Relaxed structures from a DFT study of these cases:
- an O vacancy with added H near the interface of amorphous HfO2 on amorphous InGaZnO4
- an O vacancy near the interface of amorphous HfO2 on amorphous InGaZnO4

They can include metastable forms and reference structures, such as a clean host or a free molecule. Learned potentials proposed many of the starting structures, and made any amorphous part.

A periodic cell (Ga20HHf40In20O159Zn20, charge +3), relaxed in HSE06:
260
Lattice="11 0 0 0 11 0 0 0 26.3517" pbc="T T T"
O 7.978 1.093 0.054
O 6.111 8.429 0.099
In 1.728 9.318 0.306
O 5.214 0.119 0.522
O 4.356 5.808 0.461
Ga 0.79 4.336 0.734
O 3.47 8.325 0.717
O 10.299 5.572 0.794
In 9.64 2.078 1.008
Zn 5.229 2.064 1.08
O 0.204 7.939 1.121
O 7.674 9.809 1.498
O 7.188 5.427 1.642
Zn 6.985 7.493 1.6
In 9.701 9.531 1.908
In 4.87 9.604 1.881
O 0.742 10.281 1.882
In 1.885 1.031 1.963
O 0.71 2.821 1.986
O 1.813 5.381 1.956
Zn 7.289 0.609 2.077
O 3.626 2.154 2.238
Ga 8.992 5.495 2.208
In 3.636 6.632 2.282
O 8.789 7.451 2.298
O 6.628 2.41 2.432
Ga 0.662 6.782 2.492
O 9.281 0.794 2.674
O 9.219 3.651 2.664
O 5.385 7.767 2.776
Zn 2.93 3.801 2.867
Zn 6.222 4.232 2.897
O 3.211 10.448 2.856
O 1.993 7.836 3.128
O 4.509 4.891 3.424
O 5.865 10.853 3.42
O 10.455 5.917 3.599
Ga 1.627 9.623 3.595
Zn 4.248 0.948 3.743
In 0.096 3.85 3.816
Zn 8.127 2.467 3.923
O 10.337 9.257 3.945
O 1.219 0.607 4.101
O 7.675 5.97 4.521
In 9.122 7.581 4.518
In 10.183 0.36 4.597
O 1.995 4.058 4.554
In 5.838 7.205 4.74
O 3.731 6.864 4.897
Ga 6.838 10.384 4.879
O 7.314 8.659 4.983
O 6.74 3.284 5.091
O 8.158 0.694 5.236
O 10.201 2.606 5.181
O 3.741 1.715 5.419
O 2.068 9.427 5.439
In 3.683 4.847 5.478
Ga 7.258 4.825 5.913
In 2.025 0.618 6.078
Zn 5.406 2.176 6.139
Ga 3.04 8.02 6.106
O 5.658 5.67 6.3
O 5.974 0.085 6.366
O 9.936 7.46 6.453
O 10.948 10.72 6.453
O 4.754 8.512 6.738
Zn 0.412 8.761 6.661
Ga 10.652 2.985 6.928
Ga 7.705 0.971 7.092
O 0.112 4.704 7.324
O 1.844 7.366 7.31
O 8.343 4.856 7.402
O 3.374 4.426 7.474
Ga 9.797 6.007 7.518
Ga 4.861 10.174 7.516
O 1.014 1.873 7.596
Zn 5.59 7.02 7.714
O 3.127 10.754 7.704
O 9.197 2.139 7.765
O 6.464 2.227 7.772
Zn 1.791 5.534 7.943
O 8.403 10.555 8.026
In 10.353 0.308 8.365
O 7.155 7.318 8.748
O 0.607 9.495 8.729
In 7.859 3.41 8.948
Zn 2.126 2.174 9.11
Ga 4.312 4.504 9.113
O 5.683 10.461 9.128
O 4.546 6.4 9.222
Ga 2.348 9.988 9.222
O 10.247 6.5 9.283
In 7.538 9.222 9.297
Zn 5.51 1.445 9.552
O 3.949 2.736 9.632
Ga 10.848 8.203 9.804
O 6.158 4.451 9.868
O 2.391 5.407 9.924
O 3.624 8.888 9.928
O 2.231 0.453 10.285
O 10.094 0.776 10.317
O 7.232 1.929 10.367
Ga 3.199 7.113 10.416
O 9.323 8.933 10.49
In 6.305 6.529 10.557
O 9.034 3.896 10.72
Ga 9.634 5.63 10.812
O 1.339 7.783 10.832
O 1.367 2.747 10.887
Ga 4.869 9.928 11.018
O 6.465 8.847 11.133
Ga 1.671 4.472 11.338
Zn 0.659 0.71 11.411
O 4.966 0.765 11.425
In 8.438 0.714 11.487
O 8.171 6.425 11.537
In 3.321 1.978 11.689
Zn 6.761 3.367 11.671
O 4.472 6.718 11.856
O 0.077 5.216 11.96
O 3.21 4.062 12.322
In 8.479 8.361 12.401
Ga 0.977 8.25 12.574
In 9.77 3.296 12.662
O 4.084 9.456 12.652
O 0.899 10.053 12.678
O 6.173 4.695 12.898
O 10.646 1.469 12.987
O 7.78 2.099 13.025
Ga 4.419 5.229 12.997
O 8.553 10.35 12.985
O 10.363 7.603 13.241
Zn 5.388 8.279 13.299
O 2.505 1.317 13.542
O 1.965 7.022 13.531
Zn 2.748 10.379 13.617
Zn 10.3 10.531 13.721
Zn 7.487 5.881 13.781
O 7.101 7.736 13.78
O 9.161 4.796 13.929
O 0.692 3.84 14.07
Hf 0.196 5.836 14.138
H 4.125 2.25 14.357
O 5.017 2.632 14.368
Hf 6.718 1.378 14.641
Hf 0.902 1.972 14.634
O 4.295 5.582 14.839
O 2.131 9.289 15.158
Hf 3.007 7.366 15.291
O 4.799 8.312 15.277
O 0.003 0.029 15.485
O 5.188 0.168 15.592
O 9.911 2.405 15.555
O 7.804 0.085 15.72
O 7.19 2.928 15.743
O 1.626 5.905 15.705
Hf 5.487 4.202 15.847
O 7.156 5.507 15.818
O 10.122 5.999 15.864
Hf 9.026 4.241 16.018
O 2.069 1.853 16.273
Hf 5.952 9.22 16.563
Hf 9.364 0.836 16.652
Hf 1.094 9.712 16.842
O 4.229 3.087 16.934
O 7.684 8.203 16.875
Hf 4.062 0.853 17.131
O 2.43 7.887 17.243
O 10.769 8.197 17.238
O 0.039 4.111 17.305
Hf 0.533 6.257 17.361
Hf 7.087 6.314 17.737
Hf 1.909 3.24 17.768
O 5.785 4.739 17.935
O 8.571 4.747 17.851
O 5.378 7.581 17.867
O 10.42 10.594 17.902
O 4.773 9.995 17.996
O 2.37 10.726 18.029
O 5.741 1.329 18.189
O 9.232 1.953 18.309
Hf 9.062 8.819 18.274
O 2.092 5.177 18.484
O 7.955 10.516 18.626
O 3.307 2.09 18.794
Hf 3.628 8.315 18.897
Hf 5.186 3.113 19.049
O 0.807 2.282 19.063
Hf 10.064 3.737 19.174
O 8.242 7.184 19.191
O 10.675 6.034 19.251
O 1.575 7.99 19.677
Hf 9.78 0.501 19.755
Hf 6.477 0.425 19.98
Hf 2.624 0.677 20.052
O 9.872 9.182 20.094
O 6.857 2.518 20.177
O 3.833 6.756 20.164
O 8.655 4.653 20.338
Hf 1.581 5.991 20.326
O 3.409 9.773 20.449
O 0.683 0.077 20.628
O 4.661 1.204 20.619
O 9.796 2.284 20.781
O 4.442 3.898 20.754
O 0.477 4.267 20.814
Hf 9.311 6.463 20.876
O 8.23 0.276 21.07
Hf 0.631 9.073 21.169
O 6.108 9.895 21.426
O 2.363 2.063 21.534
O 0.147 7.053 21.712
Hf 7.678 3.583 21.757
Hf 4.495 5.677 21.83
Hf 0.463 2.533 21.906
O 8.082 7.738 21.855
O 6.496 5.26 22.06
O 2.42 5.847 22.149
Hf 4.247 2.349 22.409
Hf 4.257 9.347 22.353
Hf 8.027 9.687 22.385
O 2.165 8.719 22.534
O 8.878 5.399 22.734
O 10.152 9.5 22.66
O 5.07 7.456 22.809
O 4.071 0.254 22.92
O 6.282 2.495 22.919
O 8.895 2.815 23.232
O 4.127 4.257 23.283
O 0.578 0.91 23.462
Hf 7.237 6.698 23.47
Hf 1.531 7.026 23.517
O 0.508 3.514 23.612
O 8.555 0.065 24.021
O 7.224 8.755 24.039
O 3.309 2.109 24.381
Hf 9.689 4.433 24.386
Hf 10.461 10.46 24.434
Hf 7.492 1.933 24.526
O 4.038 9.29 24.532
O 6.155 0.367 24.622
O 0.073 6.075 24.559
O 2.975 6.421 24.708
O 5.84 5.936 24.813
O 0.666 8.666 24.918
Hf 4.161 0.273 24.995
Hf 1.223 2.063 25.025
O 8.522 6.373 25.087
Hf 3.922 4.407 25.277
O 8.106 3.685 25.43
Hf 4.586 7.477 25.437
Hf 7.316 10.03 25.779
O 5.43 3.227 25.917
O 10.663 3.279 25.938
Hf 10.136 7.296 25.852
O 9.313 9.242 25.871
O 10.873 0.764 25.973
O 2.193 3.728 26.037
O 2.412 0.366 26.171
Zn 6.743 4.811 26.214

A periodic cell (Ga20HHf40In20O159Zn20, charge +3), relaxed in HSE06:
260
Lattice="11 0 0 0 11 0 0 0 26.3517" pbc="T T T"
O 8.055 1.139 0.081
O 6.163 8.48 0.15
In 1.759 9.38 0.344
O 4.379 5.863 0.49
O 5.24 0.174 0.551
Ga 0.852 4.379 0.749
O 3.5 8.382 0.748
O 10.357 5.622 0.813
In 9.704 2.124 1.042
Zn 5.253 2.121 1.108
O 0.227 7.994 1.155
O 7.734 9.877 1.529
O 7.215 5.467 1.674
Zn 6.996 7.518 1.659
In 4.893 9.665 1.918
O 0.759 10.343 1.914
In 1.915 1.084 2.003
O 0.739 2.865 2.002
O 1.846 5.424 1.991
In 9.736 9.555 1.95
Zn 7.325 0.671 2.116
Ga 9.03 5.545 2.212
O 3.652 2.21 2.276
In 3.658 6.675 2.323
O 8.804 7.493 2.344
O 6.654 2.469 2.453
Ga 0.686 6.825 2.524
O 9.294 0.887 2.743
O 9.257 3.709 2.666
O 5.392 7.824 2.823
Zn 2.974 3.851 2.936
O 3.221 10.505 2.887
Zn 6.247 4.283 2.966
O 2.01 7.894 3.147
O 4.53 4.957 3.487
O 5.886 10.908 3.452
O 10.473 5.967 3.629
Ga 1.636 9.678 3.637
Zn 4.263 0.993 3.781
In 0.108 3.894 3.839
Zn 8.177 2.525 3.955
O 10.339 9.304 3.986
O 1.204 0.674 4.144
O 1.997 4.106 4.598
O 7.645 6.029 4.577
In 9.115 7.619 4.563
In 10.177 0.394 4.659
In 5.811 7.26 4.805
O 3.7 6.918 4.947
Ga 6.838 10.431 4.927
O 7.302 8.705 5.021
O 6.758 3.339 5.1
O 10.159 2.707 5.222
O 8.158 0.724 5.308
O 3.728 1.77 5.444
O 2.077 9.51 5.464
In 3.642 4.917 5.569
Ga 7.231 4.878 5.958
In 2.008 0.684 6.125
Zn 5.401 2.235 6.129
Ga 2.999 8.087 6.141
O 5.947 0.122 6.406
O 5.615 5.697 6.355
O 9.88 7.517 6.512
O 10.94 10.748 6.522
O 4.726 8.543 6.781
Zn 0.354 8.803 6.795
Ga 10.574 3.096 6.981
Ga 7.668 1.021 7.156
O 1.793 7.462 7.353
O 0.01 4.803 7.49
O 8.266 4.943 7.482
Ga 4.819 10.21 7.547
O 0.948 1.964 7.595
O 3.277 4.575 7.574
Ga 9.701 6.13 7.657
O 9.135 2.208 7.8
O 6.401 2.296 7.776
Zn 5.489 7.03 7.786
O 3.082 10.785 7.75
Zn 1.702 5.653 8.051
O 8.363 10.622 8.13
In 10.325 0.393 8.408
O 7.106 7.348 8.782
O 0.512 9.54 8.864
In 7.75 3.482 8.979
Zn 1.929 2.298 9.184
O 5.64 10.477 9.164
Ga 4.136 4.585 9.277
O 4.465 6.475 9.334
Ga 2.276 10.041 9.267
O 10.103 6.723 9.411
In 7.47 9.252 9.358
Zn 5.421 1.499 9.554
O 3.833 2.764 9.617
O 3.545 8.925 9.962
O 6.03 4.489 10.092
O 2.332 5.485 10.081
Ga 10.797 8.376 10.117
O 2.089 0.518 10.304
O 10.092 0.911 10.35
O 7.153 1.959 10.313
In 6.229 6.607 10.582
Ga 3.079 7.197 10.589
O 8.87 4.039 10.707
O 9.168 9.06 10.678
O 1.226 2.863 10.93
Ga 9.475 5.768 10.868
Ga 4.793 9.968 11.031
O 1.301 7.926 11.097
O 6.339 8.812 11.194
In 8.386 0.739 11.389
O 4.902 0.791 11.418
Ga 1.585 4.539 11.532
Zn 0.586 0.577 11.569
In 3.215 1.961 11.624
Zn 6.715 3.395 11.743
O 8.012 6.491 11.741
O 10.91 5.303 11.922
O 4.481 6.686 11.991
O 3.24 3.999 12.291
In 9.8 3.317 12.508
In 8.438 8.47 12.601
O 3.981 9.444 12.632
O 0.228 9.951 12.606
O 7.782 2.154 12.904
Ga 0.939 8.309 12.969
O 8.097 10.542 13.043
O 10.499 1.483 13.059
Ga 4.357 5.165 13.064
Zn 5.318 8.215 13.198
O 2.322 1.166 13.321
O 6.068 4.451 13.339
O 1.906 6.636 13.387
O 10.24 7.522 13.394
O 0.702 3.84 13.717
Zn 7.529 5.915 13.79
Zn 3.044 10.423 13.899
Zn 10.059 10.713 13.908
O 9.131 4.705 13.951
O 7.038 7.825 14.015
Hf 0.071 5.759 14.128
Hf 7.188 0.965 14.522
Hf 0.997 2.047 14.536
O 1.699 8.763 14.751
O 4.192 5.348 14.92
O 4.622 8.097 15.091
Hf 2.898 7.084 15.183
O 0.345 0.188 15.509
H 3.697 2.449 15.548
O 7.329 2.731 15.547
O 5.861 10.754 15.518
O 8.574 10.994 15.485
O 4.674 2.26 15.627
O 10.153 2.486 15.644
Hf 5.693 4.087 15.624
O 1.507 5.743 15.724
O 7.222 5.43 15.813
O 3.019 10.775 15.763
O 2.163 2.693 16.006
Hf 9.014 4.128 16.036
O 10.057 5.872 15.955
Hf 6.031 8.75 16.278
Hf 9.789 0.857 16.741
Hf 1.417 9.734 16.666
O 7.796 7.976 16.868
Hf 4.431 0.472 16.979
O 2.541 7.913 17.104
O 10.86 8.188 17.145
Hf 0.506 6.26 17.371
O 0.038 4.088 17.534
O 5.67 4.369 17.662
O 5.398 7.258 17.703
Hf 1.916 3.305 17.836
Hf 7.115 6.174 17.771
O 5.062 9.701 17.812
O 8.469 4.545 17.912
O 10.757 10.54 17.932
O 6.037 1.214 18.17
Hf 9.207 8.736 18.226
O 2.648 10.498 18.177
O 3.62 2.106 18.323
O 9.427 1.914 18.391
O 2.17 5.245 18.442
O 8.252 10.494 18.587
Hf 3.689 8.306 18.829
O 1.13 1.913 18.981
Hf 5.393 2.938 19.122
O 8.249 7.14 19.188
Hf 10.015 3.731 19.271
O 10.713 6.086 19.29
O 1.7 7.974 19.645
Hf 10.04 0.435 19.759
Hf 2.757 0.719 19.846
Hf 6.735 0.371 19.943
O 3.918 6.727 20.122
O 10.028 8.983 20.064
O 7.072 2.459 20.242
Hf 1.668 5.99 20.3
O 8.706 4.71 20.418
O 3.61 9.743 20.427
O 4.782 1.246 20.469
O 0.66 4.168 20.643
O 0.89 0.002 20.666
O 4.651 3.899 20.734
O 10.022 2.222 20.796
Hf 9.374 6.568 20.887
O 8.461 0.202 21.034
Hf 0.775 9.036 21.155
O 2.52 2.089 21.436
O 6.263 9.962 21.43
O 0.254 7.023 21.733
Hf 7.708 3.652 21.846
Hf 4.564 5.705 21.814
Hf 0.647 2.518 21.918
O 8.14 7.792 21.893
O 6.555 5.301 22.131
O 2.498 5.829 22.132
Hf 4.372 9.377 22.311
Hf 4.336 2.348 22.395
Hf 8.129 9.73 22.434
O 2.284 8.699 22.53
O 5.168 7.489 22.735
O 10.255 9.524 22.652
O 8.945 5.458 22.766
O 4.223 0.29 22.901
O 6.354 2.509 22.95
O 8.952 2.861 23.248
O 4.199 4.259 23.269
O 0.695 0.937 23.467
Hf 7.293 6.75 23.508
Hf 1.616 7.026 23.508
O 0.586 3.547 23.594
O 8.646 0.109 24.035
O 7.28 8.797 24.079
O 3.364 2.115 24.359
Hf 9.764 4.474 24.396
Hf 10.557 10.488 24.432
O 4.115 9.319 24.538
Hf 7.574 1.96 24.563
O 0.157 6.102 24.583
O 6.236 0.401 24.668
O 3.074 6.441 24.684
O 5.888 5.999 24.85
O 0.746 8.698 24.932
Hf 4.231 0.293 24.999
Hf 1.3 2.097 25.048
O 8.591 6.424 25.116
Hf 3.988 4.459 25.269
O 8.165 3.737 25.436
Hf 4.63 7.53 25.502
Hf 7.39 10.061 25.815
O 5.477 3.28 25.939
O 10.732 3.32 25.946
Hf 10.21 7.338 25.859
O 9.383 9.283 25.874
O 10.936 0.802 25.969
O 2.261 3.771 26.043
O 2.471 0.411 26.184
Zn 6.798 4.843 26.244

A periodic cell (Ga20HHf40In20O159Zn20, charge +2, net moment 1 μB), relaxed in HSE06:
260
Lattice="11 0 0 0 11 0 0 0 26.3517" pbc="T T T"
O 7.934 1.032 0.065
O 6.094 8.368 0.1
In 1.748 9.27 0.285
O 4.392 5.701 0.446
O 5.209 0.06 0.486
Ga 0.868 4.301 0.731
O 3.474 8.25 0.686
In 9.595 2.098 0.938
O 10.37 5.546 0.856
Zn 5.253 2 1.043
O 0.227 7.917 1.134
O 7.667 9.763 1.52
Zn 6.994 7.454 1.6
O 7.202 5.386 1.692
In 4.872 9.551 1.842
In 1.897 1.012 1.926
In 9.716 9.52 1.88
O 0.762 10.261 1.862
O 0.76 2.809 1.99
O 1.853 5.348 1.976
Zn 7.299 0.574 2.082
O 3.653 2.131 2.21
Ga 9.016 5.477 2.231
In 3.655 6.585 2.226
O 8.808 7.425 2.288
O 6.631 2.39 2.401
Ga 0.681 6.748 2.495
O 9.249 3.63 2.647
O 9.288 0.814 2.651
O 5.381 7.73 2.774
O 3.221 10.422 2.822
Zn 2.969 3.754 2.92
Zn 6.216 4.195 2.952
O 2.011 7.811 3.132
O 5.868 10.825 3.411
O 4.509 4.89 3.468
O 10.472 5.902 3.625
Ga 1.647 9.604 3.58
Zn 4.25 0.908 3.716
In 0.123 3.83 3.794
Zn 8.16 2.449 3.877
O 10.325 9.274 3.93
O 1.232 0.607 4.086
O 7.677 6.003 4.53
In 9.128 7.596 4.512
In 10.202 0.363 4.585
O 2.007 4.031 4.592
In 5.823 7.209 4.745
Ga 6.851 10.39 4.874
O 6.773 3.318 5.025
O 3.722 6.879 4.952
O 7.308 8.663 4.991
O 8.178 0.701 5.228
O 10.227 2.634 5.194
O 3.753 1.701 5.388
O 2.08 9.455 5.43
In 3.648 4.88 5.535
Ga 7.266 4.846 5.901
In 2.027 0.639 6.075
Zn 5.426 2.196 6.06
Ga 3.032 8.059 6.132
O 5.654 5.657 6.315
O 5.994 0.114 6.354
O 9.938 7.511 6.449
O 10.969 10.743 6.47
O 4.756 8.538 6.747
Zn 0.406 8.798 6.737
Ga 10.654 3.062 6.935
Ga 7.723 1.022 7.084
O 0.079 4.774 7.433
O 8.332 4.939 7.405
O 1.835 7.451 7.364
O 3.315 4.536 7.549
Ga 4.867 10.207 7.499
O 1.01 1.929 7.595
Ga 9.782 6.111 7.573
O 9.194 2.2 7.748
O 6.462 2.306 7.691
Zn 5.554 7.019 7.717
O 3.127 10.772 7.714
Zn 1.755 5.636 8.045
O 8.43 10.634 8.066
In 10.39 0.39 8.372
O 7.162 7.362 8.708
O 0.606 9.563 8.827
In 7.818 3.492 8.9
O 5.7 10.495 9.095
Zn 2.026 2.28 9.169
Ga 4.218 4.586 9.223
O 4.507 6.486 9.26
O 10.233 6.704 9.322
In 7.527 9.269 9.277
Ga 2.367 10.054 9.262
Zn 5.47 1.475 9.487
O 3.916 2.764 9.606
O 6.107 4.529 9.999
Ga 10.89 8.363 10.043
O 3.625 8.964 10.022
O 2.386 5.479 10.06
O 7.197 1.975 10.232
O 2.184 0.517 10.316
O 10.15 0.917 10.32
In 6.289 6.668 10.529
Ga 3.145 7.203 10.535
O 8.986 4.008 10.621
O 9.267 9.066 10.582
Ga 9.595 5.734 10.762
O 1.328 2.828 10.934
O 1.37 7.945 11.072
O 6.464 8.859 11.112
Ga 4.895 9.953 11.099
In 8.415 0.752 11.307
O 5.014 0.79 11.386
Zn 0.646 0.603 11.532
Ga 1.658 4.514 11.514
In 3.326 1.943 11.641
Zn 6.774 3.414 11.621
O 8.136 6.488 11.581
O 10.984 5.288 11.899
O 4.532 6.783 11.886
O 3.332 4.02 12.256
In 9.862 3.345 12.502
In 8.553 8.492 12.493
O 0.28 9.997 12.607
O 7.909 2.231 12.807
O 4.198 9.526 12.783
Ga 4.394 5.29 12.932
Ga 1.026 8.367 12.954
O 8.155 10.579 12.983
O 10.668 1.552 13.064
O 6.128 4.518 13.159
O 2.513 1.159 13.397
O 1.994 6.74 13.436
O 10.345 7.551 13.362
Zn 5.475 8.337 13.461
Zn 7.663 5.897 13.572
O 0.884 3.917 13.707
O 7.187 7.713 13.81
O 9.209 4.764 13.936
Zn 10.118 10.801 13.884
Hf 0.194 5.811 14.131
Zn 3.185 10.416 14.122
Hf 7.241 1.057 14.431
Hf 1.162 2.118 14.508
O 4.324 5.576 14.761
O 1.85 8.891 14.751
Hf 3.02 7.192 15.246
Hf 5.782 4.166 15.315
O 4.71 8.367 15.328
O 8.681 0.148 15.42
O 0.494 0.295 15.522
O 7.445 2.794 15.464
O 5.856 0.136 15.626
O 10.323 2.663 15.601
O 1.633 5.787 15.764
O 7.13 5.438 15.946
O 10.17 5.955 15.936
O 2.476 2.554 16.007
Hf 9.081 4.26 16.055
O 3.168 10.845 16.065
Hf 4.329 1.38 16.508
Hf 9.909 1.019 16.658
Hf 1.363 9.736 16.726
Hf 5.838 9.132 16.793
O 4.927 3.471 16.913
O 7.585 8.247 16.904
O 10.84 8.223 17.137
O 2.461 7.87 17.151
Hf 0.628 6.362 17.417
O 0.094 4.165 17.518
H 6.851 1.527 17.624
Hf 1.951 3.353 17.782
O 5.217 7.486 17.847
O 8.503 4.63 17.896
Hf 6.974 6.241 17.93
O 10.559 10.565 17.874
O 5.984 1.369 18.015
Hf 9.133 8.803 18.161
O 9.266 1.949 18.29
O 3.521 2.039 18.382
O 2.284 10.206 18.402
O 2.213 5.231 18.6
O 5.125 9.928 18.571
O 8.025 10.475 18.598
O 1.035 1.979 18.825
O 5.939 5.02 19.012
Hf 3.571 8.447 19.033
Hf 5.295 3.161 19.152
Hf 9.951 3.732 19.22
O 8.256 7.204 19.154
O 10.633 6.019 19.275
Hf 9.709 0.389 19.735
O 1.654 7.785 19.717
Hf 2.598 0.722 19.787
Hf 6.348 0.133 19.924
O 9.994 9.072 20.002
O 6.891 2.448 20.182
O 4.648 1.202 20.44
O 8.675 4.681 20.439
Hf 1.407 5.807 20.405
O 4.235 7.412 20.627
O 0.589 0.141 20.687
O 9.769 2.187 20.744
O 0.499 4.027 20.7
O 3.085 9.849 20.652
O 4.322 3.854 20.785
Hf 9.272 6.547 20.897
O 8.153 0.13 21.02
Hf 0.785 9.092 21.096
O 2.357 1.999 21.418
O 6.04 9.804 21.476
O 0.133 6.996 21.735
Hf 7.61 3.529 21.75
Hf 4.564 5.698 21.794
Hf 0.452 2.241 21.878
O 7.999 7.734 21.87
O 6.503 5.22 22.119
O 2.478 5.857 22.081
Hf 4.193 9.197 22.327
Hf 4.193 2.293 22.359
Hf 8.007 9.675 22.443
O 2.104 8.638 22.622
O 10.134 9.488 22.613
O 8.901 5.448 22.802
O 4.093 0.182 22.868
O 6.214 2.439 22.899
O 5.079 7.345 23.116
O 8.772 2.798 23.255
O 4.138 4.239 23.261
O 0.63 0.791 23.462
O 0.448 3.366 23.533
Hf 7.258 6.652 23.546
Hf 1.517 6.943 23.529
O 8.555 0.028 24.047
O 7.282 8.687 24.108
O 3.299 2.061 24.318
Hf 9.704 4.354 24.362
Hf 10.452 10.383 24.424
O 3.992 9.232 24.523
O 6.157 0.276 24.59
Hf 7.369 1.939 24.581
O 0.07 5.985 24.589
O 2.958 6.328 24.728
Hf 4.157 0.205 24.92
O 5.896 5.786 24.869
O 0.644 8.579 24.924
Hf 1.23 2.019 25.012
Hf 4.005 4.317 25.243
O 8.514 6.303 25.192
Hf 4.607 7.388 25.361
O 8.219 3.584 25.564
O 5.554 3.053 25.784
Hf 7.313 9.985 25.797
O 10.838 0.754 25.939
O 10.742 3.276 25.933
Hf 10.151 7.228 25.89
O 9.33 9.2 25.912
O 2.257 3.656 26.021
O 2.403 0.332 26.131
Zn 6.838 4.763 26.259
